Relaxed structures: CaMg2Rh

In CaMg2Rh, one Mg atom in 16 was replaced by Al, Mn or In. All runs used one cell of 32 atoms, in which the atoms and the lattice relaxed.

CaMg2Rh (Pnma), relaxed in PBEsol:
{"group": "Pnma", "cell": {"a": 7.771, "b": 7.862, "c": 5.599}, "sites": [["Ca", "4c", 0.033, 0.25, 0.0984], ["Mg", "8d", 0.1664, 0.0577, 0.6063], ["Rh", "4c", 0.1264, 0.75, 0.3868]]}

CaMg2Rh (Pnma), relaxed in r2SCAN:
{"group": "Pnma", "cell": {"a": 7.831, "b": 7.862, "c": 5.664}, "sites": [["Ca", "4c", 0.0338, 0.25, 0.0979], ["Mg", "8d", 0.1654, 0.0579, 0.6049], ["Rh", "4c", 0.1268, 0.75, 0.3832]]}

Al substituting for Mg in CaMg2Rh (Pnma), 1 in 16, relaxed in PBEsol:
32
Lattice="-0.0041 7.7636 5.5842 -0.0106 -7.8086 5.6461 7.7563 -0.0192 5.6049" pbc="T T T"
Rh 1.009 -1.827 2.244
Al 1.233 0.438 3.398
Rh 2.804 1.807 4.84
Mg 5.168 0.438 5.02
Ca 0.271 -5.869 6.196
Mg 2.593 -3.471 6.214
Mg 2.56 -0.493 6.191
Ca 0.26 1.89 6.155
Mg 2.576 4.304 6.192
Rh 4.864 -1.954 6.275
Mg 6.478 -3.467 7.836
Rh 0.967 -1.989 7.789
Mg 6.475 -0.469 7.831
Mg 6.455 4.298 7.802
Ca 4.114 -5.891 7.883
Ca 4.141 1.893 7.866
Mg 1.285 -4.385 9.011
Ca 3.61 -1.97 8.977
Mg 1.278 0.416 9.009
Mg 1.289 3.435 9
Ca 3.6 5.87 8.957
Rh 6.857 1.855 9.076
Rh 2.9 1.907 10.548
Mg 5.127 -4.389 10.636
Mg 5.164 0.409 10.635
Mg 5.172 3.412 10.611
Ca 7.487 -1.963 10.684
Ca 7.496 5.808 10.651
Mg 2.577 -0.476 11.829
Rh 4.837 -1.99 11.878
Mg 6.452 -0.503 13.451
Rh 6.766 1.898 14.679

Al substituting for Mg in CaMg2Rh (Pnma), 1 in 16, relaxed in r2SCAN:
32
Lattice="-0.0036 7.7626 5.6525 -0.0099 -7.8065 5.7135 7.8157 -0.0188 5.6735" pbc="T T T"
Rh 1.02 -1.818 2.248
Al 1.234 0.438 3.427
Rh 2.816 1.794 4.873
Mg 5.199 0.439 5.091
Ca 0.269 1.89 6.224
Ca 0.28 -5.866 6.266
Mg 2.621 -3.468 6.282
Mg 2.592 -0.491 6.265
Mg 2.606 4.305 6.257
Rh 4.905 -1.951 6.376
Mg 6.534 -3.465 7.938
Rh 0.981 -1.989 7.862
Mg 6.537 -0.468 7.938
Mg 6.512 4.302 7.906
Ca 4.152 -5.891 7.983
Ca 4.182 1.896 7.968
Mg 1.287 -4.39 9.114
Ca 3.633 -1.969 9.081
Mg 1.281 0.42 9.11
Mg 1.291 3.434 9.098
Ca 3.617 5.872 9.061
Rh 6.907 1.854 9.206
Rh 2.918 1.909 10.656
Mg 5.202 3.414 10.75
Mg 5.165 -4.388 10.773
Ca 7.541 -1.96 10.816
Mg 5.195 0.414 10.773
Ca 7.546 5.807 10.786
Rh 4.882 -1.987 12.042
Mg 2.606 -0.48 11.957
Mg 6.511 -0.503 13.623
Rh 6.813 1.897 14.88

Mn substituting for Mg in CaMg2Rh (Pnma), 1 in 16, spin-polarized, relaxed in PBEsol:
32
Lattice="-0.0018 7.7739 5.5725 -0.0069 -7.8086 5.6204 7.7663 -0.0148 5.5904" pbc="T T T"
Rh 0.993 -1.853 2.237
Mn 1.247 0.475 3.379
Rh 2.855 1.866 4.873
Mg 5.19 0.439 5.007
Mg 2.561 -0.479 6.149
Ca 0.259 1.893 6.13
Ca 0.277 -5.879 6.184
Mg 2.594 -3.469 6.191
Rh 4.863 -1.956 6.239
Mg 2.578 4.323 6.183
Mg 6.479 -3.467 7.804
Rh 0.974 -1.981 7.755
Mg 6.484 -0.472 7.801
Ca 4.14 1.904 7.836
Mg 6.472 4.306 7.782
Ca 4.112 -5.888 7.863
Ca 3.613 -1.962 8.948
Ca 3.616 5.862 8.935
Mg 1.293 -4.388 8.981
Mg 1.284 0.42 8.981
Rh 6.855 1.852 9.039
Mg 1.286 3.438 8.977
Rh 2.901 1.916 10.523
Mg 5.163 -4.374 10.602
Ca 7.511 -1.924 10.635
Mg 5.16 0.414 10.606
Mg 5.182 3.412 10.577
Ca 7.514 5.812 10.625
Rh 4.846 -1.986 11.842
Mg 2.575 -0.46 11.819
Mg 6.465 -0.495 13.406
Rh 6.781 1.908 14.626

Mn substituting for Mg in CaMg2Rh (Pnma), 1 in 16, spin-polarized, relaxed in r2SCAN:
32
Lattice="0.0003 7.8025 5.6491 -0.0042 -7.8249 5.6802 7.8282 -0.0089 5.6619" pbc="T T T"
Rh 0.999 -1.886 2.221
Mn 1.263 0.471 3.415
Rh 2.889 1.895 4.941
Mg 5.221 0.446 5.075
Ca 0.278 -5.882 6.243
Mg 2.602 -0.47 6.234
Ca 0.268 1.915 6.206
Mg 2.622 -3.469 6.259
Rh 4.907 -1.956 6.335
Mg 2.613 4.345 6.253
Rh 0.99 -1.975 7.83
Mg 6.536 -3.469 7.905
Mg 6.543 -0.466 7.906
Ca 4.182 1.926 7.939
Mg 6.532 4.336 7.893
Ca 4.162 -5.891 7.957
Ca 3.639 5.877 9.046
Mg 1.297 -4.389 9.086
Ca 3.642 -1.962 9.053
Mg 1.291 0.434 9.086
Mg 1.292 3.448 9.082
Rh 6.885 1.886 9.164
Rh 2.92 1.933 10.645
Mg 5.204 -4.376 10.738
Mg 5.198 0.43 10.742
Mg 5.213 3.434 10.723
Ca 7.566 -1.936 10.769
Ca 7.567 5.841 10.765
Mg 2.61 -0.461 11.942
Rh 4.897 -1.978 12.003
Mg 6.529 -0.481 13.575
Rh 6.833 1.928 14.826

In substituting for Mg in CaMg2Rh (Pnma), 1 in 16, relaxed in PBEsol:
32
Lattice="0.0051 7.8481 5.6087 -0.0015 -7.8474 5.6077 7.7826 0.0037 5.6107" pbc="T T T"
Rh 0.988 -1.985 2.149
In 1.302 0.431 3.384
Mg 5.198 0.456 5.03
Rh 2.919 1.951 4.954
Ca 0.273 1.965 6.149
Ca 0.267 -5.88 6.161
Mg 2.598 -3.466 6.205
Mg 2.592 -0.455 6.201
Mg 2.612 4.366 6.195
Rh 4.875 -1.95 6.265
Mg 6.491 -3.475 7.818
Rh 0.983 -1.966 7.778
Mg 6.491 -0.451 7.829
Mg 6.482 4.385 7.824
Ca 4.14 -5.893 7.865
Ca 4.155 1.96 7.868
Mg 1.296 -4.38 8.997
Ca 3.635 -1.959 8.964
Mg 1.292 0.452 9.008
Mg 1.296 3.469 8.999
Ca 3.624 5.911 8.963
Rh 6.795 1.975 9.068
Mg 5.187 -4.371 10.628
Mg 5.182 0.467 10.629
Rh 2.905 1.969 10.569
Mg 5.176 3.487 10.627
Ca 7.529 -1.949 10.675
Ca 7.524 5.877 10.667
Mg 2.598 -0.447 11.809
Rh 4.88 -1.941 11.856
Mg 6.491 -0.444 13.43
Rh 6.801 1.961 14.668

In substituting for Mg in CaMg2Rh (Pnma), 1 in 16, relaxed in r2SCAN:
32
Lattice="0.0045 7.8484 5.6764 -0.0009 -7.8464 5.6736 7.8427 0.0038 5.6775" pbc="T T T"
In 1.305 0.432 3.411
Rh 2.941 1.949 4.994
Mg 5.233 0.458 5.1
Ca 0.276 -5.875 6.229
Ca 0.283 1.967 6.217
Mg 2.625 -3.463 6.272
Mg 2.621 -0.454 6.269
Mg 2.641 4.366 6.258
Rh 4.915 -1.947 6.362
Rh 0.995 -1.964 7.85
Rh 1.005 5.856 7.827
Mg 6.549 -3.473 7.919
Mg 6.551 -0.452 7.932
Mg 6.539 4.388 7.927
Ca 4.179 -5.893 7.963
Ca 4.195 1.96 7.966
Mg 1.299 -4.383 9.095
Ca 3.657 -1.957 9.068
Mg 1.294 0.454 9.108
Mg 1.298 3.467 9.097
Ca 3.644 5.912 9.065
Rh 6.838 1.98 9.198
Rh 2.921 1.97 10.675
Mg 5.221 -4.371 10.763
Ca 7.581 -1.948 10.806
Mg 5.213 0.473 10.765
Mg 5.205 3.488 10.764
Ca 7.573 5.873 10.798
Mg 2.625 -0.45 11.94
Rh 4.925 -1.936 12.017
Mg 6.549 -0.444 13.598
Rh 6.849 1.961 14.865
